Relaxed structures: Fm-3m Pt(111) on I41/a NbO2(101)

15 cells of Pt(111) on 1 of NbO2(101), with [4-3-1] along [1-1-1]; the film is strained by +3.3% and −1.6% in the plane and −0.9% along its normal. The learned potential PET-MAD placed the film on the substrate, for up to three pairs of terminations. DFT then relaxed up to 6 Å on each side of the interface, with the rest of the substrate held and the rest of the film rigid, and the same atoms of each slab alone.

The slab of I41/a NbO2(101) alone (80 Nb and 160 O atoms), relaxed in r2SCAN+rVV10:
240
Lattice="10.1292 0 0 0.8843 10.0905 0 0 0 40.96" pbc="T T F"
O 0.945 3.192 6.7
O 6.449 8.143 6.686
O 0.707 0.341 7.386
O 8.221 3.201 7.399
O 6.202 5.37 7.4
O 3.575 8.197 7.39
Nb 9.631 1.875 7.643
Nb 5.019 6.898 7.653
Nb 7.592 9.232 7.671
Nb 2.046 4.196 7.778
O 8.15 0.494 7.867
O 3.502 5.513 7.93
O 5.434 2.696 8.184
O 0.814 7.722 8.194
Nb 2.175 8.957 8.434
Nb 6.799 3.905 8.47
O 5.3 0.012 8.622
O 2.734 2.771 8.821
O 0.689 5.025 8.813
O 8.258 7.812 8.779
Nb 4.08 1.415 9.111
Nb 9.589 6.466 9.169
O 10.158 2.322 9.468
O 5.5 7.425 9.483
O 2.607 0.036 9.568
O 8.084 5.115 9.605
Nb 8.606 1.06 9.988
Nb 4.17 5.978 10.023
O 7.345 2.478 10.134
O 5.445 4.578 10.159
O 2.685 7.568 10.19
Nb 6.912 8.744 10.159
O 0.847 9.588 10.185
Nb 1.379 3.599 10.369
O 4.713 1.985 10.851
O 2.693 4.846 11.027
O 10.166 7.028 10.956
O 8.248 9.829 11.057
Nb 3.315 0.556 11.418
Nb 8.628 5.79 11.454
O 7.304 7.232 11.535
Nb 1.504 8.328 11.478
O 1.918 2.036 11.615
O 9.994 4.245 11.621
O 5.497 9.2 11.6
Nb 6.033 3.199 11.78
O 9.201 1.437 12.023
O 4.568 6.529 12.021
O 7.375 4.428 12.385
O 2.743 9.465 12.413
Nb 0.404 2.698 12.741
O 6.58 1.626 12.895
O 4.508 3.902 12.884
O 1.836 6.772 12.932
O 10.12 8.787 12.925
Nb 5.82 7.66 13.023
Nb 7.889 0.067 13.08
Nb 3.074 5.314 13.105
O 3.705 1.07 13.502
O 9.217 6.12 13.486
O 1.722 3.896 13.743
O 7.258 8.969 13.65
Nb 5.049 2.305 14.096
O 0.944 1.349 14.301
O 9.223 3.36 14.306
O 6.584 6.261 14.25
O 4.504 8.53 14.265
Nb 10.45 7.254 14.424
Nb 7.875 4.716 14.476
Nb 3.074 9.978 14.455
O 8.46 0.784 14.87
O 3.8 5.794 14.99
O 1.748 8.569 15.006
O 6.332 3.488 15.125
Nb 2.473 4.385 15.54
Nb 7.802 9.646 15.519
Nb 5.226 7.109 15.572
O 5.57 0.912 15.69
O 3.719 2.924 15.695
O 1.044 5.833 15.73
O 9.092 8.101 15.745
Nb 9.743 1.967 15.9
O 2.941 0.376 16.252
O 8.418 5.394 16.345
O 0.958 3.202 16.494
O 6.459 8.243 16.509
Nb 6.903 4.206 16.916
Nb 2.474 9.048 16.891
Nb 9.857 6.703 16.973
O 0.154 0.371 17.112
O 8.212 2.647 17.1
O 5.557 5.575 17.071
O 3.711 7.591 17.063
Nb 4.259 1.575 17.255
O 2.804 4.898 17.583
O 8.302 9.935 17.611
O 5.606 2.808 17.869
O 0.975 7.845 17.897
Nb 8.764 1.077 18.225
O 4.812 0.005 18.379
O 2.74 2.281 18.368
O 10.197 5.152 18.416
O 8.351 7.167 18.409
Nb 4.051 6.039 18.507
Nb 1.305 3.694 18.589
Nb 7.005 8.537 18.564
O 7.448 4.499 18.971
O 2.821 9.54 18.986
O 5.49 7.348 19.134
O 10.082 2.276 19.227
Nb 3.281 0.685 19.58
O 4.816 4.641 19.734
O 2.735 6.909 19.75
O 7.454 1.74 19.79
O 10.188 9.819 19.785
Nb 8.682 5.633 19.908
Nb 1.305 8.357 19.939
Nb 6.106 3.096 19.961
O 7.576 9.254 20.354
O 2.031 4.173 20.474
O 10.108 6.948 20.49
O 4.563 1.868 20.61
Nb 0.705 2.764 21.024
Nb 6.033 8.026 21.003
Nb 3.457 5.489 21.056
O 1.951 1.303 21.179
O 9.404 4.213 21.214
O 7.324 6.481 21.23
O 4.685 9.382 21.174
Nb 7.974 0.347 21.384
O 2.057 8.846 21.737
O 6.649 3.773 21.829
O 9.318 1.582 21.978
O 4.691 6.623 21.993
Nb 5.134 2.585 22.4
Nb 0.705 7.428 22.375
Nb 8.088 5.082 22.457
O 1.942 5.97 22.548
O 6.443 1.026 22.585
O 3.788 3.955 22.555
O 9.399 8.841 22.596
Nb 3.375 10.045 22.739
O 1.035 3.277 23.067
O 6.533 8.314 23.095
O 3.837 1.187 23.353
O 9.335 6.224 23.381
Nb 7.88 9.547 23.709
O 0.971 0.661 23.852
O 8.428 3.531 23.901
O 6.582 5.546 23.893
O 3.927 8.475 23.863
Nb 2.282 4.419 23.991
Nb 5.236 6.916 24.048
Nb 9.666 2.074 24.073
O 5.68 2.879 24.455
O 1.052 7.92 24.47
O 3.721 5.728 24.619
O 8.314 0.655 24.712
Nb 2.396 9.155 25.064
O 3.047 3.021 25.219
O 0.966 5.289 25.234
O 5.685 0.119 25.274
O 8.42 8.198 25.269
Nb 4.337 1.476 25.445
Nb 6.913 4.013 25.392
Nb 9.666 6.737 25.424
O 5.808 7.634 25.839
O 0.262 2.553 25.958
O 8.34 5.328 25.974
O 2.794 0.247 26.094
Nb 9.065 1.144 26.509
Nb 1.689 3.868 26.541
Nb 4.264 6.405 26.488
O 7.636 2.592 26.699
O 5.555 4.86 26.714
O 2.917 7.762 26.658
O 1.066 9.773 26.663
Nb 7.09 8.817 26.868
O 10.417 7.226 27.221
O 4.881 2.153 27.314
O 2.922 5.002 27.477
O 8.434 10.052 27.462
Nb 3.365 0.965 27.884
Nb 6.319 3.462 27.942
Nb 9.066 5.807 27.859
O 2.02 2.334 28.039
O 10.303 4.35 28.032
O 7.631 7.22 28.08
O 5.559 9.496 28.069
Nb 1.606 8.424 28.223
O 9.438 1.652 28.531
O 4.733 6.744 28.567
O 7.598 4.599 28.901
O 2.934 9.696 28.869
Nb 6.117 7.925 29.202
O 6.657 1.901 29.438
O 4.817 3.954 29.441
O 2.045 6.972 29.397
O 10.292 9.014 29.38
Nb 7.961 0.488 29.491
Nb 0.523 2.806 29.489
Nb 3.499 5.355 29.468
O 9.47 6.301 29.778
O 1.981 4.123 29.992
O 3.916 1.334 30.063
O 7.44 9.175 30.092
O 1.119 1.537 30.791
O 9.459 3.604 30.761
O 6.743 6.565 30.78
O 4.783 8.58 30.837
Nb 5.28 2.523 30.934
Nb 8.183 5.32 30.931
Nb 10.621 7.463 30.872
Nb 3.491 10.016 30.944
O 8.652 1.008 31.333
O 4.03 6.01 31.306
O 6.794 3.855 31.412
O 1.931 8.752 31.475
Nb 2.538 4.668 31.805
Nb 8.077 9.721 31.843
O 1.28 6.04 32.193
O 5.951 0.984 32.321
O 3.774 3.325 32.303
O 9.346 8.398 32.297
Nb 5.344 7.193 32.446
Nb 9.909 2.166 32.527
O 1.093 3.419 32.771
O 6.702 8.378 32.763
O 3.108 0.534 32.93
O 8.426 5.408 32.954
Nb 9.928 6.78 33.216
Nb 4.533 1.857 33.307
Nb 2.458 9.2 33.299
Nb 6.767 3.903 33.353
O 5.815 5.596 33.435
O 0.415 0.712 33.531
O 8.391 2.8 33.5
O 3.952 7.92 33.492
O 1.072 7.88 34.125
O 5.637 2.877 34.541

The strained slab of Fm-3m Pt(111) alone (90 Pt atoms), relaxed in r2SCAN+rVV10:
90
Lattice="10.1292 0 0 0.8843 10.0905 0 0 0 25.6" pbc="T T F"
Pt 8.953 0.285 7.234
Pt 1.584 0.957 7.234
Pt 4.343 1.629 7.233
Pt 7.103 2.302 7.234
Pt 9.863 2.975 7.234
Pt 2.495 3.648 7.234
Pt 5.254 4.32 7.234
Pt 8.015 4.994 7.234
Pt 0.645 5.666 7.233
Pt 3.406 6.339 7.234
Pt 6.166 7.011 7.234
Pt 8.927 7.685 7.234
Pt 1.557 8.357 7.233
Pt 4.317 9.029 7.233
Pt 7.077 9.702 7.234
Pt 4.632 0.037 9.493
Pt 7.393 0.71 9.493
Pt 10.153 1.383 9.493
Pt 2.784 2.056 9.493
Pt 5.543 2.728 9.493
Pt 8.303 3.4 9.492
Pt 0.934 4.074 9.493
Pt 3.695 4.747 9.493
Pt 6.455 5.419 9.493
Pt 9.214 6.091 9.493
Pt 1.845 6.764 9.492
Pt 4.606 7.437 9.493
Pt 7.366 8.11 9.493
Pt 10.126 8.783 9.493
Pt 2.757 9.455 9.493
Pt 3.068 0.459 11.703
Pt 5.828 1.131 11.703
Pt 8.588 1.804 11.703
Pt 1.219 2.477 11.703
Pt 3.979 3.15 11.703
Pt 6.739 3.822 11.703
Pt 9.499 4.495 11.703
Pt 2.13 5.168 11.703
Pt 4.89 5.841 11.703
Pt 7.65 6.513 11.703
Pt 10.41 7.186 11.702
Pt 3.041 7.859 11.702
Pt 5.801 8.531 11.703
Pt 8.562 9.204 11.703
Pt 1.192 9.877 11.703
Pt 8.884 0.219 13.911
Pt 1.514 0.891 13.911
Pt 4.275 1.564 13.911
Pt 7.035 2.237 13.911
Pt 9.795 2.91 13.911
Pt 2.426 3.582 13.911
Pt 5.186 4.255 13.911
Pt 7.946 4.928 13.911
Pt 0.577 5.6 13.911
Pt 3.337 6.273 13.911
Pt 6.097 6.946 13.911
Pt 8.857 7.619 13.911
Pt 1.488 8.291 13.911
Pt 4.248 8.964 13.911
Pt 7.008 9.637 13.911
Pt 7.334 0.654 16.135
Pt 10.094 1.327 16.135
Pt 2.725 2 16.135
Pt 5.485 2.672 16.135
Pt 8.245 3.345 16.135
Pt 0.876 4.018 16.135
Pt 3.636 4.691 16.135
Pt 6.396 5.363 16.135
Pt 9.156 6.036 16.135
Pt 1.787 6.709 16.135
Pt 4.547 7.381 16.135
Pt 7.307 8.054 16.135
Pt 10.067 8.727 16.135
Pt 2.698 9.399 16.135
Pt 5.458 10.072 16.135
Pt 3.026 0.421 18.398
Pt 5.786 1.094 18.398
Pt 8.546 1.767 18.398
Pt 1.177 2.439 18.398
Pt 3.937 3.112 18.398
Pt 6.697 3.785 18.398
Pt 9.457 4.458 18.398
Pt 2.088 5.13 18.398
Pt 4.848 5.803 18.398
Pt 7.608 6.476 18.398
Pt 10.368 7.148 18.398
Pt 2.999 7.821 18.398
Pt 5.759 8.494 18.398
Pt 8.519 9.166 18.398
Pt 1.15 9.839 18.398
